Relaxed crystal structures

Ba4Nb2WO12 (R3m), relaxed in r2SCANh:
{"group": "R3m", "cell": {"a": 5.772, "c": 28.09}, "sites": [["Ba", "3a", 0, 0, 0], ["Ba", "3a", 0, 0, 0.1531], ["Ba", "3a", 0, 0, 0.4231], ["Ba", "3a", 0, 0, 0.5792], ["Nb", "3a", 0, 0, 0.2898], ["Nb", "3a", 0, 0, 0.7127], ["W", "3a", 0, 0, 0.8678], ["O", "9b", 0.1629, 0.8371, 0.3276], ["O", "9b", 0.1634, 0.8366, 0.7427], ["O", "9b", 0.1646, 0.8354, 0.9141], ["O", "9b", 0.1756, 0.8244, 0.5032]]}

Ba3MgNb2O9 (P-3m1), relaxed in r2SCANh:
{"group": "P-3m1", "cell": {"a": 5.772, "c": 7.084}, "sites": [["Ba", "1a", 0, 0, 0], ["Ba", "2d", "1/3", "2/3", 0.3332], ["Mg", "1b", 0, 0, 0.5], ["Nb", "2d", "1/3", "2/3", 0.8212], ["O", "3e", 0.5, 0, 0], ["O", "6i", 0.1721, 0.8279, 0.6748]]}

Ba3HfNb4O15 (P4bm), relaxed in r2SCANh:
{"group": "P4bm", "cell": {"a": 12.623, "c": 4.055}, "sites": [["Ba", "2a", 0, 0, 0], ["Ba", "4c", 0.168, 0.668, -0.0062], ["Hf", "2b", 0.5, 0, 0.4795], ["Nb", "8d", 0.0756, 0.2137, 0.5193], ["O", "2b", 0.5, 0, 0.9784], ["O", "4c", 0.2821, 0.7821, 0.4786], ["O", "8d", 0.0099, 0.6639, 0.4766], ["O", "8d", 0.0673, 0.8622, 0.4787], ["O", "8d", 0.0801, 0.2058, 0.9754]]}

Ba8Ti3Nb4O24 (P3m1), relaxed in r2SCANh:
{"group": "P3m1", "cell": {"a": 5.765, "c": 18.967}, "sites": [["Ba", "1a", 0, 0, 0], ["Ba", "1a", 0, 0, 0.2274], ["Ba", "1a", 0, 0, 0.5984], ["Ba", "1b", "1/3", "2/3", 0.0985], ["Ba", "1b", "1/3", "2/3", 0.4856], ["Ba", "1b", "1/3", "2/3", 0.7119], ["Ba", "1c", "2/3", "1/3", 0.3538], ["Ba", "1c", "2/3", "1/3", 0.8607], ["Ti", "1a", 0, 0, 0.4161], ["Ti", "1c", "2/3", "1/3", 0.5308], ["Ti", "1c", "2/3", "1/3", 0.6716], ["Nb", "1a", 0, 0, 0.7898], ["Nb", "1b", "1/3", "2/3", 0.2929], ["Nb", "1b", "1/3", "2/3", 0.9173], ["Nb", "1c", "2/3", "1/3", 0.1585], ["O", "3d", 0.1661, 0.8339, 0.3559], ["O", "3d", 0.1645, 0.8355, 0.8407], ["O", "3d", 0.4915, 0.5085, 0.9662], ["O", "3d", 0.4963, 0.5037, 0.2358], ["O", "3d", 0.5192, 0.4808, 0.5983], ["O", "3d", 0.8307, 0.1693, 0.1148], ["O", "3d", 0.8336, 0.1664, 0.7218], ["O", "3d", 0.8357, 0.1643, 0.4743]]}

Ba8Ti3Nb4O24 (P-3m1), relaxed in r2SCANh:
{"group": "P-3m1", "cell": {"a": 5.724, "c": 18.751}, "sites": [["Ba", "2d", "2/3", "1/3", 0.0601], ["Ba", "2c", 0, 0, 0.1826], ["Ba", "2d", "1/3", "2/3", 0.3142], ["Ba", "2d", "2/3", "1/3", 0.4557], ["Ti", "1a", 0, 0, 0], ["Ti", "2d", "1/3", "2/3", 0.1223], ["Nb", "2d", "2/3", "1/3", 0.2492], ["Nb", "2c", 0, 0, 0.3832], ["O", "6i", 0.1663, 0.8337, 0.061], ["O", "6i", 0.4983, 0.5017, 0.1823], ["O", "6i", 0.8308, 0.1692, 0.304], ["O", "6i", 0.1644, 0.8356, 0.4278]]}

Ba4Nb2WO12 (R-3m), relaxed in r2SCANh:
{"group": "R-3m", "cell": {"a": 5.785, "c": 28.196}, "sites": [["Ba", "6c", 0, 0, 0.1363], ["Ba", "6c", 0, 0, 0.2887], ["W", "3a", 0, 0, 0], ["Nb", "6c", 0, 0, 0.4234], ["O", "18h", 0.159, 0.841, 0.0385], ["O", "18h", 0.163, 0.837, 0.4528]]}
